Relaxed surfaces of InN (Pbam)

Miller indices refer to the conventional cell with roughly a = 12.2 Å, b = 5.9 Å, c = 3.5 Å. A slab's termination, or an adsorbate's site, needn't be the most stable one. Unless it was free, the lattice is the bulk crystal's, which may come from another functional.

A (100) slab (8 In and 8 N atoms), relaxed in r2SCAN:
16
Lattice="3.5584 0 0 0 5.8097 0 0 0 24.6034" pbc="T T F"
N 1.779 4.003 7.208
In 1.779 2.001 7.556
In 0 4.71 8.047
N 0 1.072 8.168
N 0 4.67 10.29
In 0 1.021 10.389
In 1.779 3.96 11.227
N 1.779 1.79 11.296
N 1.779 4.695 13.308
In 1.779 1.055 13.376
In 0 3.926 14.214
N 0 1.765 14.313
N 0 3.976 16.435
In 0 1.805 16.557
In 1.779 4.906 17.048
N 1.779 1.098 17.395

A (100) slab (8 In and 8 N atoms), relaxed in r2SCAN:
16
Lattice="3.5584 0 0 0 5.8097 0 0 0 24.4761" pbc="T T F"
N 0 4.02 7.165
In 0 1.994 7.433
In 1.779 4.721 8.042
N 1.779 1.079 8.145
N 1.779 3.997 10.175
In 1.779 1.837 10.259
In 0 4.701 11.125
N 0 1.095 11.166
N 0 4.715 13.31
In 0 1.108 13.351
In 1.779 3.972 14.217
N 1.779 1.813 14.301
N 1.779 4.731 16.331
In 1.779 1.089 16.435
In 0 3.815 17.043
N 0 1.79 17.311

A (010) slab (16 In and 16 N atoms), relaxed in r2SCAN:
32
Lattice="3.5584 0 0 0 12.3009 0 0 0 23.811" pbc="T T F"
N 1.779 10.269 7.309
N 0 7.189 7.515
In 1.779 2.015 7.604
In 0 5.206 7.621
In 1.779 8.248 7.836
N 0 1.034 7.945
N 1.779 4.084 7.945
In 0 11.124 7.879
N 1.779 8.205 10.129
In 1.779 4.102 10.241
N 0 11.218 10.193
In 0 1.003 10.274
In 0 7.23 10.706
N 1.779 2.042 10.801
N 0 5.077 10.805
In 1.779 10.228 10.775
In 1.779 2.072 13.036
N 0 7.223 13.006
N 1.779 10.259 13.01
In 0 5.071 13.105
In 0 11.298 13.537
N 0 1.083 13.618
In 1.779 8.198 13.57
N 1.779 4.096 13.682
In 0 1.177 15.932
N 1.779 8.217 15.866
N 0 11.267 15.866
In 1.779 4.053 15.975
In 0 7.095 16.19
In 1.779 10.286 16.206
N 0 5.112 16.296
N 1.779 2.031 16.502

A (110) slab (16 In and 16 N atoms), relaxed in r2SCAN:
32
Lattice="3.5584 0 0 0 13.6038 0 0 0 23.7967" pbc="T T F"
N 0 4.504 7.239
In 0 11.377 7.444
N 1.779 12.461 7.456
In 1.779 5.469 7.666
N 0 9.385 8.037
In 0 2.712 8.294
In 1.779 8.876 8.993
N 1.779 1.996 9.157
N 1.779 6.689 9.396
In 1.779 13.389 9.361
In 0 6.139 10.465
N 0 12.929 10.478
N 1.779 9.715 11.069
In 1.779 2.903 11.203
N 0 4.119 11.302
In 0 10.913 11.3
In 0 0.21 12.497
N 0 7.004 12.495
In 1.779 8.22 12.594
N 1.779 1.408 12.728
In 0 4.984 13.332
N 0 11.798 13.319
N 1.779 4.434 14.401
In 1.779 11.338 14.436
N 1.779 9.127 14.64
In 1.779 2.246 14.804
In 0 8.411 15.502
N 0 1.738 15.76
In 1.779 5.654 16.13
N 1.779 12.266 16.341
In 0 13.349 16.353
N 0 6.619 16.557

A (601) slab (48 In and 48 N atoms), relaxed in r2SCAN:
96
Lattice="5.8097 0 0 0 24.6403 0 0 0 23.3241" pbc="T T F"
N 1.116 11.847 7.145
N 1.788 24.167 7.145
N 3.984 3.563 7.211
N 1.09 5.663 7.204
N 3.964 9.707 7.203
N 4.731 15.883 7.211
N 1.815 17.983 7.204
N 4.75 22.028 7.203
In 4.858 11.561 7.319
In 3.856 23.881 7.319
In 1.947 3.782 7.443
In 4.864 5.433 7.421
In 0.958 16.102 7.443
In 3.85 17.753 7.421
In 1.947 9.986 7.495
In 0.958 22.306 7.495
In 4.715 2.532 8.934
In 1.816 6.69 8.945
In 4.713 8.665 8.899
In 3.999 14.852 8.934
In 1.089 19.01 8.945
In 4.002 20.985 8.899
N 4.003 0.532 9.049
In 1.769 0.575 9.029
N 1.073 2.59 9.001
N 3.985 6.655 8.973
N 1.095 8.699 8.953
In 1.135 12.895 9.029
N 4.712 12.852 9.049
N 1.832 14.91 9.001
N 4.729 18.975 8.973
N 1.81 21.019 8.953
N 3.987 3.574 10.748
N 1.104 5.634 10.714
In 4.692 5.603 10.742
N 4.727 15.894 10.748
In 4.022 17.924 10.742
N 1.8 17.954 10.714
In 1.815 3.61 10.805
N 4.708 9.76 10.807
N 1.823 11.809 10.776
In 3.993 11.786 10.774
In 1.09 15.931 10.805
N 4.006 22.08 10.807
N 1.082 24.129 10.776
In 4.722 24.106 10.774
In 1.094 9.783 10.857
In 1.811 22.103 10.857
N 3.987 0.498 12.548
N 1.101 2.548 12.517
In 4.716 2.524 12.467
In 3.995 8.697 12.519
N 4.727 12.818 12.548
In 3.999 14.844 12.467
N 1.803 14.868 12.517
In 4.72 21.017 12.519
In 1.817 0.522 12.55
In 1.118 6.704 12.582
N 4.705 6.673 12.61
N 1.823 8.734 12.576
In 1.088 12.842 12.55
In 1.787 19.024 12.582
N 4.009 18.993 12.61
N 1.082 21.054 12.576
N 4.737 9.717 14.323
In 4.04 11.732 14.295
N 1.807 11.775 14.275
N 3.978 22.037 14.323
N 1.098 24.095 14.275
In 4.674 24.053 14.295
In 1.097 3.643 14.425
N 4.715 3.608 14.371
In 3.994 5.618 14.379
N 1.825 5.652 14.351
In 1.095 9.775 14.39
N 4 15.928 14.371
In 1.808 15.963 14.425
In 4.72 17.938 14.379
N 1.08 17.972 14.351
In 1.81 22.095 14.39
In 3.863 2.322 15.829
In 4.852 14.642 15.829
In 0.945 6.874 15.903
In 3.863 8.525 15.881
In 1.959 19.194 15.903
In 4.852 20.846 15.881
In 0.951 0.747 16.005
In 1.953 13.067 16.005
N 1.846 2.6 16.121
N 4.72 6.645 16.12
N 1.826 8.745 16.113
N 1.059 14.92 16.121
N 3.995 18.965 16.12
N 1.079 21.065 16.113
N 4.693 0.46 16.179
N 4.021 12.781 16.179
